Relaxed structures: Pm-3m PrHg(100) on Cmce Ba2PdF6(100)

5 cells of PrHg(100) on 2 of Ba2PdF6(100), with [02-1] along [01-1]; the film is strained by +1.5% and +1.5% in the plane and −2.9% along its normal. The learned potential PET-MAD placed the film on the substrate, for up to three pairs of terminations. DFT then relaxed up to 6 Å on each side of the interface, with the rest of the substrate held and the rest of the film rigid, and the same atoms of each slab alone.

The strained slab of Pm-3m PrHg(100) alone (20 Hg and 20 Pr atoms), relaxed in r2SCAN+rVV10:
40
Lattice="6.1398 6.141 0 -6.1398 6.141 0 0 0 26.88" pbc="T T F"
Pr 1.096 1.532 7.154
Pr -2.588 2.76 7.154
Pr 2.324 5.216 7.154
Pr -1.36 6.445 7.154
Pr -0.132 10.129 7.154
Hg -0.132 3.988 8.685
Hg -3.816 5.217 8.685
Hg 4.78 6.445 8.685
Hg 1.096 7.673 8.685
Hg -2.588 8.901 8.685
Pr 1.095 1.533 10.694
Pr -2.589 2.761 10.694
Pr 2.323 5.218 10.694
Pr -1.361 6.446 10.694
Pr -0.133 10.13 10.694
Hg -0.134 3.991 12.528
Hg -3.818 5.219 12.528
Hg 4.778 6.447 12.528
Hg 1.094 7.675 12.528
Hg -2.59 8.903 12.528
Pr 1.094 1.534 14.385
Pr -2.59 2.763 14.385
Pr 2.322 5.219 14.385
Pr -1.362 6.447 14.385
Pr -0.134 10.132 14.385
Hg -0.127 3.993 16.341
Hg -3.811 5.221 16.341
Hg 4.785 6.449 16.341
Hg 1.101 7.677 16.341
Hg -2.583 8.906 16.341
Pr 1.097 1.525 18.279
Pr -2.587 2.754 18.279
Pr 2.325 5.21 18.279
Pr -1.359 6.438 18.279
Pr -0.131 10.123 18.279
Hg -0.13 3.978 20.032
Hg -3.814 5.207 20.032
Hg 4.782 6.435 20.032
Hg 1.098 7.663 20.032
Hg -2.586 8.891 20.032

The interface (24 Ba, 72 F, 20 Hg, 12 Pd and 20 Pr atoms), relaxed in r2SCAN+rVV10:
148
Lattice="6.1398 6.141 0 -6.1398 6.141 0 0 0 53.76" pbc="T T F"
F -1.484 4.646 6.723
F -4.645 7.627 6.719
F 1.495 7.627 6.719
F -1.484 10.786 6.723
Ba 0.006 3.067 7.942
Ba -3.067 6.137 7.941
Ba 3.072 6.137 7.941
Ba 0.006 9.208 7.942
F -1 1 9.287
F -5.137 5.144 9.282
F 1.003 5.144 9.282
F -1 7.141 9.287
F -4.054 8.219 9.345
F 2.085 8.219 9.345
F -2.068 4.059 9.351
F -2.068 10.2 9.351
Pd -3.066 3.067 10.726
Pd -6.138 6.141 10.696
Pd 0.001 6.141 10.696
Pd -3.066 9.209 10.726
F 2.084 2.089 12.111
F -2.084 4.052 12.111
F -5.154 5.159 12.111
F 0.986 5.159 12.111
F -0.986 7.123 12.111
F 5.154 7.123 12.111
F 2.084 8.23 12.111
F -2.084 10.193 12.111
Ba 0 3.071 13.441
Ba -3.07 6.141 13.441
Ba 3.07 6.141 13.441
Ba 0 9.211 13.441
F -1.535 1.568 14.97
F -1.535 4.639 14.97
F 1.535 4.573 14.97
F 4.605 4.639 14.97
F -4.605 7.643 14.97
F 1.535 7.643 14.97
F -1.535 7.709 14.97
F 1.535 10.714 14.97
Ba 0 0 16.499
Ba -3.07 3.07 16.499
Ba 3.07 3.07 16.499
Ba 0 6.141 16.499
F 0.986 2.089 17.829
F -0.986 4.052 17.829
F -4.056 5.159 17.829
F 2.084 5.159 17.829
F -2.084 7.123 17.829
F 4.056 7.123 17.829
F 0.986 8.23 17.829
F -0.986 10.193 17.829
Pd 0 3.071 19.233
Pd -3.07 6.141 19.233
Pd 3.07 6.141 19.233
Pd 0 9.211 19.233
F 0.986 2.089 20.636
F -0.986 4.052 20.636
F -4.056 5.159 20.636
F 2.084 5.159 20.636
F -2.084 7.123 20.636
F 4.056 7.123 20.636
F 0.986 8.23 20.636
F -0.986 10.193 20.636
Ba 0 0 21.966
Ba -3.07 3.07 21.966
Ba 3.07 3.07 21.966
Ba 0 6.141 21.966
F -1.535 1.568 23.495
F -1.535 4.639 23.495
F 1.535 4.573 23.495
F 4.605 4.639 23.495
F -4.605 7.643 23.495
F 1.535 7.643 23.495
F -1.535 7.709 23.495
F 1.535 10.714 23.495
Ba 0 3.071 25.024
Ba -3.07 6.141 25.024
Ba 3.07 6.141 25.024
Ba 0 9.211 25.024
F -2.187 3.961 26.228
F -2.243 10.033 26.227
F -5.106 5.115 26.428
F 0.963 5.143 26.381
F 5.141 7.074 26.375
F -1.002 7.163 26.378
F 1.935 1.953 26.487
F 2.016 8.135 26.48
Pd 3.005 3.019 27.759
Pd -3.082 3.092 27.753
Pd -0.054 6.126 27.802
Pd -0.006 12.249 27.834
F -2.069 4.213 29.038
F -2.063 10.212 29.047
F 0.867 4.992 29.229
F 4.995 7.057 29.248
F -1.063 7.188 29.227
F 2.115 2.181 29.344
F -5.07 5.202 29.334
F 2.221 8.356 29.326
Ba -0.176 2.955 30.373
Ba 2.893 6.036 30.388
Ba -0.008 9.254 30.412
Ba -3.021 6.188 30.51
F 4.82 4.923 31.645
F 0.965 7.208 31.573
F -1.495 4.593 31.791
F 1.298 1.437 32.053
Hg 0.308 4.555 33.646
Hg 4.616 6.379 33.708
Hg -2.002 9.138 33.687
Hg -3.548 4.772 33.768
Hg 1.455 7.784 33.932
Pr 1.372 1.552 34.325
Pr -1.267 6.634 35.539
Pr -2.109 2.608 35.598
Pr 2.489 5.122 35.712
Pr 0.262 10.235 35.675
Hg -3.529 5.365 37.402
Hg -2.398 8.897 37.422
Hg 0.093 3.995 37.452
Hg 5.144 6.485 37.48
Hg 1.356 7.709 37.531
Pr 1.364 1.586 39.288
Pr -2.32 2.814 39.288
Pr 2.592 5.27 39.288
Pr -1.092 6.498 39.288
Pr 0.136 10.183 39.288
Hg 0.136 4.042 41.145
Hg -3.548 5.27 41.145
Hg 5.048 6.498 41.145
Hg 1.364 7.727 41.145
Hg -2.32 8.955 41.145
Pr 1.362 1.581 43.031
Pr -2.322 2.809 43.031
Pr 2.59 5.266 43.031
Pr -1.094 6.494 43.031
Pr 0.134 10.179 43.031
Hg 0.138 4.036 45.132
Hg -3.546 5.265 45.132
Hg 5.05 6.493 45.132
Hg 1.366 7.721 45.132
Hg -2.318 8.949 45.132
Pr 1.367 1.574 46.819
Pr -2.317 2.802 46.819
Pr 2.595 5.259 46.819
Pr -1.089 6.487 46.819
Pr 0.139 10.171 46.819

The strained slab of Pm-3m PrHg(100) alone (20 Hg and 20 Pr atoms), relaxed in r2SCAN+rVV10:
40
Lattice="6.1398 6.141 0 -6.1398 6.141 0 0 0 26.88" pbc="T T F"
Hg 0.106 4.043 7.014
Hg -3.564 5.27 7.02
Hg 5.029 6.512 7.015
Hg 1.346 7.743 7.017
Hg -2.334 8.958 7.012
Pr 1.349 1.592 8.737
Pr -2.34 2.817 8.747
Pr 2.567 5.274 8.73
Pr -1.107 6.505 8.738
Pr 0.112 10.196 8.739
Hg 0.12 4.053 10.656
Hg -3.566 5.281 10.657
Hg 5.028 6.506 10.656
Hg 1.345 7.735 10.656
Hg -2.338 8.966 10.655
Pr 1.344 1.596 12.508
Pr -2.34 2.825 12.508
Pr 2.572 5.281 12.508
Pr -1.112 6.509 12.508
Pr 0.116 10.194 12.508
Hg 0.116 4.053 14.365
Hg -3.568 5.281 14.365
Hg 5.027 6.509 14.365
Hg 1.344 7.737 14.365
Hg -2.34 8.966 14.365
Pr 1.341 1.592 16.252
Pr -2.342 2.82 16.252
Pr 2.569 5.277 16.252
Pr -1.115 6.505 16.252
Pr 0.113 10.189 16.252
Hg 0.118 4.047 18.352
Hg -3.566 5.275 18.352
Hg 5.03 6.504 18.352
Hg 1.346 7.732 18.352
Hg -2.338 8.96 18.352
Pr 1.347 1.585 20.039
Pr -2.337 2.813 20.039
Pr 2.575 5.269 20.039
Pr -1.109 6.498 20.039
Pr 0.119 10.182 20.039
